Relaxed surfaces of Ag12Pt2Au21Pd (Pmmm)

Miller indices refer to the conventional cell with roughly a = 4.1 Å, b = 4.1 Å, c = 37.0 Å. A slab's termination, or an adsorbate's site, needn't be the most stable one. Unless it was free, the lattice is the bulk crystal's, which may come from another functional.

A (001) slab (12 Ag, 21 Au, 1 Pd and 2 Pt atoms), relaxed in RPBE with the first 28 atoms held:
36
Lattice="4.1505 0 0 0 4.1668 0 0 0 50.1881" pbc="T T F"
Au 2.075 0 11.392
Pt 0 2.083 11.394
Ag 0 0 13.457
Ag 2.075 2.083 13.457
Au 2.075 0 15.522
Pt 0 2.083 15.52
Ag 0 0 17.573
Ag 2.075 2.083 17.581
Au 2.075 0 19.714
Au 0 2.083 19.703
Ag 0 0 21.839
Au 2.075 2.083 21.85
Au 2.075 0 23.976
Au 0 2.083 23.976
Ag 0 0 26.108
Au 2.075 2.083 26.107
Au 2.075 0 28.236
Au 0 2.083 28.24
Ag 0 0 30.359
Au 2.075 2.083 30.368
Au 2.075 0 32.414
Pd 0 2.083 32.414
Ag 0 0 34.468
Au 2.075 2.083 34.459
Au 2.075 0 36.592
Au 0 2.083 36.587
Ag 0 0 38.719
Au 2.075 2.083 38.72
Au 2.075 0 7.215
Au 0 2.083 7.241
Ag 0 0 9.326
Ag 2.075 2.083 9.326
Au 2.075 0 40.849
Au 0 2.083 40.844
Au 2.075 2.083 42.896
Ag 0 0 43.018

A (001) slab with CO added as an adsorbate (24 Ag, 42 Au, 1 C, 1 O, 2 Pd and 4 Pt atoms), relaxed in RPBE with the first 64 atoms held:
74
Lattice="4.1505 4.1668 0 -4.1505 4.1668 0 0 0 50.1881" pbc="T T F"
Au 0 2.083 5.991
Au -2.075 4.167 5.965
Au 2.075 4.167 5.965
Au 0 6.25 5.991
Ag 0 0 8.076
Ag -2.075 2.083 8.076
Ag 2.075 2.083 8.076
Ag 0 4.167 8.076
Pt 0 2.083 10.144
Au -2.075 4.167 10.142
Au 2.075 4.167 10.142
Pt 0 6.25 10.144
Ag 0 0 12.207
Ag -2.075 2.083 12.207
Ag 2.075 2.083 12.207
Ag 0 4.167 12.207
Pt 0 2.083 14.27
Au -2.075 4.167 14.272
Au 2.075 4.167 14.272
Pt 0 6.25 14.27
Ag 0 0 16.323
Ag -2.075 2.083 16.331
Ag 2.075 2.083 16.331
Ag 0 4.167 16.323
Au 0 2.083 18.453
Au -2.075 4.167 18.464
Au 2.075 4.167 18.464
Au 0 6.25 18.453
Ag 0 0 20.589
Au -2.075 2.083 20.6
Au 2.075 2.083 20.6
Ag 0 4.167 20.589
Au 0 2.083 22.726
Au -2.075 4.167 22.726
Au 2.075 4.167 22.726
Au 0 6.25 22.726
Ag 0 0 24.858
Au -2.075 2.083 24.857
Au 2.075 2.083 24.857
Ag 0 4.167 24.858
Au 0 2.083 26.99
Au -2.075 4.167 26.986
Au 2.075 4.167 26.986
Au 0 6.25 26.99
Ag 0 0 29.109
Au -2.075 2.083 29.118
Au 2.075 2.083 29.118
Ag 0 4.167 29.109
Pd 0 2.083 31.164
Au -2.075 4.167 31.164
Au 2.075 4.167 31.164
Pd 0 6.25 31.164
Ag 0 0 33.218
Au -2.075 2.083 33.209
Au 2.075 2.083 33.209
Ag 0 4.167 33.218
Au 0 2.083 35.337
Au -2.075 4.167 35.342
Au 2.075 4.167 35.342
Au 0 6.25 35.337
Ag 0 0 37.469
Au -2.075 2.083 37.47
Au 2.075 2.083 37.47
Ag 0 4.167 37.469
Au 0.024 2.084 39.599
Au 2.076 4.145 39.602
Au -2.075 4.188 39.601
Au -0.023 6.25 39.599
Au -2.075 2.083 41.602
Ag 0.001 0 41.706
Ag 0 4.167 41.706
Au 2.076 2.084 41.755
C -2.072 6.245 43.754
O -2.068 6.237 44.906

A (001) slab with CO added as an adsorbate (24 Ag, 42 Au, 1 C, 1 O, 2 Pd and 4 Pt atoms), relaxed in RPBE with the first 64 atoms held:
74
Lattice="4.1505 4.1668 0 -4.1505 4.1668 0 0 0 50.1881" pbc="T T F"
Ag 0 0 5.92
Ag 0 4.167 5.92
Au -2.075 2.083 6.043
Au 2.075 2.083 6.043
Au 0 2.083 8.094
Au -2.075 4.167 8.089
Au 2.075 4.167 8.089
Au 0 6.25 8.094
Ag 0 0 10.219
Au -2.075 2.083 10.218
Au 2.075 2.083 10.218
Ag 0 4.167 10.219
Au -2.075 4.167 12.347
Au 2.075 4.167 12.347
Au 0 2.083 12.351
Au 0 6.25 12.351
Ag 0 0 14.47
Au -2.075 2.083 14.479
Au 2.075 2.083 14.479
Ag 0 4.167 14.47
Pd 0 2.083 16.525
Au -2.075 4.167 16.525
Au 2.075 4.167 16.525
Pd 0 6.25 16.525
Ag 0 0 18.579
Au -2.075 2.083 18.57
Au 2.075 2.083 18.57
Ag 0 4.167 18.579
Au 0 2.083 20.698
Au -2.075 4.167 20.703
Au 2.075 4.167 20.703
Au 0 6.25 20.698
Ag 0 0 22.83
Au -2.075 2.083 22.831
Au 2.075 2.083 22.831
Ag 0 4.167 22.83
Au 0 2.083 24.962
Au -2.075 4.167 24.962
Au 2.075 4.167 24.962
Au 0 6.25 24.962
Ag 0 0 27.099
Au -2.075 2.083 27.088
Au 2.075 2.083 27.088
Ag 0 4.167 27.099
Au 0 2.083 29.236
Au -2.075 4.167 29.224
Au 2.075 4.167 29.224
Au 0 6.25 29.236
Ag 0 0 31.365
Ag -2.075 2.083 31.357
Ag 2.075 2.083 31.357
Ag 0 4.167 31.365
Pt 0 2.083 33.418
Au -2.075 4.167 33.417
Au 2.075 4.167 33.417
Pt 0 6.25 33.418
Ag 0 0 35.481
Ag -2.075 2.083 35.481
Ag 2.075 2.083 35.481
Ag 0 4.167 35.481
Pt 0 2.083 37.544
Au -2.075 4.167 37.546
Au 2.075 4.167 37.546
Pt 0 6.25 37.544
Ag 0 0.026 39.612
Ag -2.046 2.084 39.614
Ag 2.047 2.084 39.614
Ag 0 4.141 39.613
Au -2.075 4.168 41.676
Au 2.076 4.167 41.676
Au 0 6.251 41.659
Au 0 2.085 41.881
C -0.004 2.066 43.933
O -0.016 2.033 45.08

A (001) slab with CO added as an adsorbate (24 Ag, 42 Au, 1 C, 1 O, 2 Pd and 4 Pt atoms), relaxed in RPBE with the first 64 atoms held:
74
Lattice="4.1505 4.1668 0 -4.1505 4.1668 0 0 0 50.1881" pbc="T T F"
Au 0 2.083 5.991
Au -2.075 4.167 5.965
Au 2.075 4.167 5.965
Au 0 6.25 5.991
Ag 0 0 8.076
Ag -2.075 2.083 8.076
Ag 2.075 2.083 8.076
Ag 0 4.167 8.076
Pt 0 2.083 10.144
Au -2.075 4.167 10.142
Au 2.075 4.167 10.142
Pt 0 6.25 10.144
Ag 0 0 12.207
Ag -2.075 2.083 12.207
Ag 2.075 2.083 12.207
Ag 0 4.167 12.207
Pt 0 2.083 14.27
Au -2.075 4.167 14.272
Au 2.075 4.167 14.272
Pt 0 6.25 14.27
Ag 0 0 16.323
Ag -2.075 2.083 16.331
Ag 2.075 2.083 16.331
Ag 0 4.167 16.323
Au 0 2.083 18.453
Au -2.075 4.167 18.464
Au 2.075 4.167 18.464
Au 0 6.25 18.453
Ag 0 0 20.589
Au -2.075 2.083 20.6
Au 2.075 2.083 20.6
Ag 0 4.167 20.589
Au 0 2.083 22.726
Au -2.075 4.167 22.726
Au 2.075 4.167 22.726
Au 0 6.25 22.726
Ag 0 0 24.858
Au -2.075 2.083 24.857
Au 2.075 2.083 24.857
Ag 0 4.167 24.858
Au 0 2.083 26.99
Au -2.075 4.167 26.986
Au 2.075 4.167 26.986
Au 0 6.25 26.99
Ag 0 0 29.109
Au -2.075 2.083 29.118
Au 2.075 2.083 29.118
Ag 0 4.167 29.109
Pd 0 2.083 31.164
Au -2.075 4.167 31.164
Au 2.075 4.167 31.164
Pd 0 6.25 31.164
Ag 0 0 33.218
Au -2.075 2.083 33.209
Au 2.075 2.083 33.209
Ag 0 4.167 33.218
Au 0 2.083 35.337
Au -2.075 4.167 35.342
Au 2.075 4.167 35.342
Au 0 6.25 35.337
Ag 0 0 37.469
Au -2.075 2.083 37.47
Au 2.075 2.083 37.47
Ag 0 4.167 37.469
Au -0.02 2.085 39.566
Au -2.11 4.138 39.628
Au 2.065 4.175 39.571
Au 0.011 6.266 39.621
Au 2.04 2.096 41.601
Ag -0.048 4.19 41.713
Au 1.984 6.318 41.778
Ag 4.129 4.166 41.887
C 2.854 5.411 43.448
O 2.854 5.422 44.611

A (001) slab with CO2H added as an adsorbate (24 Ag, 42 Au, 1 C, 1 H, 2 O, 2 Pd and 4 Pt atoms), relaxed in RPBE with the first 64 atoms held:
76
Lattice="4.1505 4.1668 0 -4.1505 4.1668 0 0 0 50.1881" pbc="T T F"
Au 0 2.083 5.991
Au -2.075 4.167 5.965
Au 2.075 4.167 5.965
Au 0 6.25 5.991
Ag 0 0 8.076
Ag -2.075 2.083 8.076
Ag 2.075 2.083 8.076
Ag 0 4.167 8.076
Pt 0 2.083 10.144
Au -2.075 4.167 10.142
Au 2.075 4.167 10.142
Pt 0 6.25 10.144
Ag 0 0 12.207
Ag -2.075 2.083 12.207
Ag 2.075 2.083 12.207
Ag 0 4.167 12.207
Pt 0 2.083 14.27
Au -2.075 4.167 14.272
Au 2.075 4.167 14.272
Pt 0 6.25 14.27
Ag 0 0 16.323
Ag -2.075 2.083 16.331
Ag 2.075 2.083 16.331
Ag 0 4.167 16.323
Au 0 2.083 18.453
Au -2.075 4.167 18.464
Au 2.075 4.167 18.464
Au 0 6.25 18.453
Ag 0 0 20.589
Au -2.075 2.083 20.6
Au 2.075 2.083 20.6
Ag 0 4.167 20.589
Au 0 2.083 22.726
Au -2.075 4.167 22.726
Au 2.075 4.167 22.726
Au 0 6.25 22.726
Ag 0 0 24.858
Au -2.075 2.083 24.857
Au 2.075 2.083 24.857
Ag 0 4.167 24.858
Au 0 2.083 26.99
Au -2.075 4.167 26.986
Au 2.075 4.167 26.986
Au 0 6.25 26.99
Ag 0 0 29.109
Au -2.075 2.083 29.118
Au 2.075 2.083 29.118
Ag 0 4.167 29.109
Pd 0 2.083 31.164
Au -2.075 4.167 31.164
Au 2.075 4.167 31.164
Pd 0 6.25 31.164
Ag 0 0 33.218
Au -2.075 2.083 33.209
Au 2.075 2.083 33.209
Ag 0 4.167 33.218
Au 0 2.083 35.337
Au -2.075 4.167 35.342
Au 2.075 4.167 35.342
Au 0 6.25 35.337
Ag 0 0 37.469
Au -2.075 2.083 37.47
Au 2.075 2.083 37.47
Ag 0 4.167 37.469
Au 0.037 2.1 39.623
Au 2.057 4.133 39.624
Au -2.084 4.199 39.589
Au -0.034 6.259 39.586
Au -2.08 2.088 41.566
Ag 4.144 4.169 41.729
Ag -0.084 4.25 41.751
Au 1.932 2.222 41.908
C -1.69 5.875 43.872
O -0.839 5.022 44.106
H 1.217 2.975 44.58
O 1.857 2.32 44.92
